Relaxed structures from a DFT study of the aqueous equilibrium [Cu(C2H7O7P2)(H2O)4]⁺ ⇌ [Cu(C2H6O7P2)(H2O)3] + H2O + H⁺; ligand, in any protonation state: 1-hydroxyethane-1,1-diphosphonate

They can include metastable forms and fragments. Learned potentials proposed many of the starting structures.

A dissolved species (2 C, 1 Cu, 17 H, 12 O and 2 P atoms, charge +1, doublet), relaxed in B3LYP-D4 in a continuum of water:
34
pbc="F F F"
Cu 0.332 -1.933 -0.1
O -0.2 0.985 -2.05
P 0.077 2.133 -1.144
O 1.623 2.471 -1.004
O -0.536 3.502 -1.638
C -0.634 1.968 0.555
C -0.676 3.323 1.27
O -1.974 1.509 0.433
P 0.368 0.741 1.546
O 1.028 -0.224 0.574
O -0.504 0.139 2.603
O 1.602 1.559 2.153
H 0.304 3.815 1.262
H -1.408 3.975 0.774
H -0.991 3.176 2.314
O 1.07 -1.373 -1.899
O -0.394 -3.686 -0.84
O 2.29 -3.073 0.438
O -1.803 -0.956 -0.764
O -0.47 -2.392 1.703
H -0.974 -3.56 -1.61
H 2.156 -3.962 0.803
H -0.612 -1.536 2.192
H 0.765 -1.935 -2.63
H -2.573 -1.505 -0.976
H 2.871 -3.207 -0.328
H -2.005 0.587 0.087
H 0.315 -4.28 -1.141
H -1.344 -2.808 1.619
H 1.398 2.099 2.936
H 0.684 -0.471 -2.066
H -0.426 3.701 -2.586
H -1.57 -0.48 -1.582
H 2.21 1.699 -0.903

A dissolved species (2 C, 1 Cu, 15 H, 11 O and 2 P atoms, charge +1, doublet), relaxed in B3LYP-D4 in a continuum of water:
31
pbc="F F F"
Cu 0.326 -1.701 -0.579
O 0.11 0.024 2.767
P -0.087 1.397 2.233
O 0.969 2.441 2.779
O -1.43 2.114 2.628
C -0.057 1.43 0.387
C 0.073 2.862 -0.133
O 1.055 0.615 -0.01
P -1.622 0.62 -0.214
O -1.41 -0.882 -0.133
O -2.785 1.2 0.527
O -1.682 0.903 -1.795
H -0.79 3.471 0.167
H 0.127 2.848 -1.232
H 0.988 3.326 0.26
O 0.715 -2.126 1.352
O 0.101 -1.16 -2.529
O 2.151 -2.451 -1.026
O -0.644 -3.766 -0.858
H 1.86 2.081 2.936
H -2.166 1.863 1.995
H 1.465 1.002 -0.8
H -1.911 1.807 -2.073
H 0.167 -2.862 1.668
H 0.474 -1.338 1.917
H 0.924 -0.894 -2.972
H -0.5 -0.388 -2.6
H 2.641 -1.991 -1.729
H 2.74 -2.456 -0.253
H -0.229 -4.304 -1.551
H -1.573 -3.69 -1.128

A dissolved species (2 C, 1 Cu, 13 H, 10 O and 2 P atoms, charge +1, doublet), relaxed in B3LYP-D4 in a continuum of water:
28
pbc="F F F"
Cu -1.184 0.524 1.473
O 0.72 0.897 1.26
P 1.535 1.055 -0.017
O 1.422 2.338 -0.773
O 3.063 0.784 0.334
C 1 -0.289 -1.18
C 1.936 -0.409 -2.383
O 0.923 -1.511 -0.446
P -0.7 0.217 -1.677
O -1.583 0.295 -0.466
O -0.561 1.558 -2.481
O -1.275 -0.742 -2.779
H 2.94 -0.691 -2.034
H 2.004 0.538 -2.934
H 1.565 -1.188 -3.066
O -0.86 -1.702 1.692
O -0.994 1.162 3.379
O -3.171 0.528 1.762
H -1.541 0.696 4.034
H -0.189 -1.806 0.981
H -3.47 0.164 2.613
H -0.077 1.091 3.695
H 0.099 2.156 -2.035
H -3.647 0.028 1.077
H -0.399 -1.935 2.512
H 0.892 -2.26 -1.065
H 3.218 0.075 0.983
H -1.667 -1.575 -2.457

A dissolved species (2 C, 1 Cu, 15 H, 11 O and 2 P atoms, charge +1, doublet), relaxed in B3LYP-D4 in a continuum of water:
31
pbc="F F F"
Cu 0.18 -1.697 -0.654
O 0.147 -0.017 2.72
P 0.048 1.374 2.208
O 1.193 2.325 2.745
O -1.226 2.19 2.637
C 0.049 1.431 0.362
C 0.284 2.855 -0.143
O 1.089 0.538 -0.062
P -1.584 0.754 -0.222
O -1.488 -0.761 -0.173
O -2.684 1.408 0.552
O -1.652 1.071 -1.796
H -0.526 3.525 0.177
H 0.322 2.851 -1.242
H 1.237 3.241 0.244
O 0.545 -2.191 1.265
O -0.022 -1.093 -2.588
O 1.942 -2.571 -1.13
O -0.94 -3.668 -1.044
H 2.059 1.896 2.869
H -1.991 2.006 2.015
H 1.515 0.901 -0.855
H -1.816 1.995 -2.054
H -0.072 -2.875 1.572
H 0.382 -1.393 1.845
H 0.814 -0.872 -3.031
H -0.567 -0.28 -2.632
H 2.435 -2.178 -1.87
H 2.559 -2.585 -0.378
H -1.778 -3.716 -0.558
H -0.453 -4.463 -0.777

A dissolved species (2 C, 1 Cu, 15 H, 11 O and 2 P atoms, charge +1, doublet), relaxed in B3LYP-D4 in a continuum of water:
31
pbc="F F F"
Cu 1.089 -2.061 0.058
O 0.809 -0.479 1.167
P -0.528 0.122 1.582
O -1.61 -0.852 1.912
O -0.281 1.07 2.838
C -1.09 1.264 0.22
C -2.122 2.267 0.742
O -1.662 0.414 -0.779
P 0.364 2.113 -0.541
O 1.211 1.256 -1.405
O 1.054 2.743 0.732
O -0.188 3.383 -1.321
H -2.921 1.733 1.276
H -2.565 2.812 -0.104
H -1.663 2.994 1.425
O -0.364 -1.831 -1.647
O 1.933 -3.794 -0.545
O 2.46 -1.049 -0.996
O -0.249 -3.081 1.161
H 0.421 1.735 2.712
H -2.203 0.938 -1.394
H 1.878 3.244 0.589
H -0.355 3.25 -2.271
H 0.099 -1.667 -2.483
H -0.853 -0.997 -1.455
H 1.341 -4.565 -0.537
H 2.311 -3.758 -1.44
H 2.063 -0.142 -1.137
H 3.284 -0.907 -0.501
H -0.749 -3.736 0.645
H -0.912 -2.42 1.497

A dissolved species with 12 outer waters (2 C, 1 Cu, 39 H, 23 O and 2 P atoms, charge +1, doublet), relaxed in B3LYP-D4 in a continuum of water:
67
pbc="F F F"
Cu 0.335 -1.39 -0.66
O -0.86 0.173 2.505
P -0.624 1.579 2.056
O 0.694 2.235 2.587
O -1.699 2.598 2.567
C -0.503 1.67 0.215
C -0.416 3.119 -0.262
O 0.676 0.921 -0.1
P -1.854 0.751 -0.656
O -1.541 -0.735 -0.5
O -3.217 1.185 -0.206
O -1.611 1.054 -2.196
H -1.371 3.639 -0.105
H -0.174 3.143 -1.334
H 0.369 3.657 0.287
O 0.327 -1.844 1.32
O 0.444 -0.778 -2.614
O 2.321 -1.829 -0.781
O -0.276 -3.541 -1.244
H 1.597 1.788 2.387
H -2.672 2.278 2.511
H 1.448 1.504 -0.299
H -1.952 1.94 -2.579
H -0.184 -2.682 1.472
H -0.163 -1.107 1.793
H 1.312 -0.327 -2.743
H -0.239 -0.085 -2.742
H 2.757 -1.147 -1.358
H 2.744 -1.754 0.111
H 0.478 -3.938 -1.735
H -1.08 -3.583 -1.817
O -4.104 1.77 2.249
H -4.3 0.986 2.785
H -3.898 1.43 1.341
O -1.102 -4.119 1.244
H -0.763 -4.163 0.314
H -0.866 -4.957 1.668
O 3.022 1.265 2.111
H 3.653 1.541 2.821
H 3.05 0.277 2.069
O 2.187 -4.194 -2.28
H 2.627 -4.959 -1.879
H 2.44 -3.428 -1.721
O -4.1 3.672 -0.984
H -5.055 3.633 -1.143
H -3.857 2.778 -0.645
O 2.959 -1.457 1.821
H 3.465 -2.058 2.387
H 2.01 -1.71 1.915
O 3.013 0.18 -2.407
H 3.14 0.947 -1.799
H 3.755 0.189 -3.031
O -2.754 -3.489 -2.402
H -3.11 -3.274 -1.505
H -3.144 -4.346 -2.633
O 3.054 2.115 -0.468
H 3.147 3.075 -0.556
H 3.226 1.898 0.483
O -2.495 3.284 -3.134
H -3.154 3.533 -2.434
H -3.015 3.145 -3.941
O -3.342 -2.685 0.184
H -2.761 -3.289 0.689
H -2.76 -1.911 0.007
O 4.715 2.143 4.06
H 4.429 1.879 4.949
H 5.621 1.803 3.985

A dissolved species with 12 outer waters (2 C, 1 Cu, 39 H, 23 O and 2 P atoms, charge +1, doublet), relaxed in B3LYP-D4 in a continuum of water:
67
pbc="F F F"
Cu 0.288 -2.092 0.788
O -0.042 -0.458 1.814
P -1.381 0.247 2.035
O -2.556 -0.663 2.208
O -1.24 1.151 3.345
C -1.642 1.447 0.638
C -2.702 2.486 1.023
O -2.017 0.732 -0.537
P -0.041 2.258 0.218
O 0.874 1.343 -0.534
O 0.481 2.738 1.612
O -0.37 3.562 -0.578
H -3.613 1.983 1.378
H -2.953 3.095 0.144
H -2.338 3.149 1.819
O -1.047 -1.696 -1.066
O 0.899 -3.869 0.096
O 1.757 -1.151 -0.194
O -1.071 -3.029 1.927
H -0.548 1.836 3.256
H -3.013 0.673 -0.625
H 1.494 2.709 1.818
H -0.438 3.487 -1.612
H -0.47 -1.668 -1.844
H -1.386 -0.77 -0.943
H 0.131 -4.485 0.031
H 1.276 -3.758 -0.816
H 1.434 -0.217 -0.314
H 2.6 -1.075 0.356
H -1.427 -3.835 1.474
H -1.813 -2.404 2.09
O -0.49 3.473 -3.105
H 0.454 3.518 -3.423
H -0.833 2.622 -3.42
O -1.525 -5.12 0.296
H -1.835 -6.017 0.49
H -2.187 -4.704 -0.311
O 2.924 2.612 2.27
H 3.57 2.353 1.557
H 3.263 3.426 2.672
O 3.1 1.821 -1.961
H 3.265 1 -2.45
H 2.252 1.662 -1.472
O 3.891 -0.849 1.306
H 3.389 -0.59 2.118
H 4.252 0.001 0.968
O 4.564 1.69 0.345
H 4.136 1.781 -0.544
H 5.459 2.051 0.255
O -4.523 -1.816 0.648
H -4.075 -2.45 0.046
H -3.802 -1.44 1.204
O -3.094 -3.46 -1.127
H -2.359 -2.803 -1.232
H -3.457 -3.605 -2.014
O 2.071 -3.043 -2.194
H 2.044 -2.191 -1.705
H 1.49 -2.918 -2.959
O 2.113 3.676 -3.758
H 2.354 3.412 -4.659
H 2.546 3.014 -3.166
O 2.242 0.063 3.329
H 1.404 -0.094 2.842
H 2.461 0.997 3.137
O -4.637 0.426 -0.859
H -4.715 -0.428 -0.355
H -4.837 0.2 -1.78
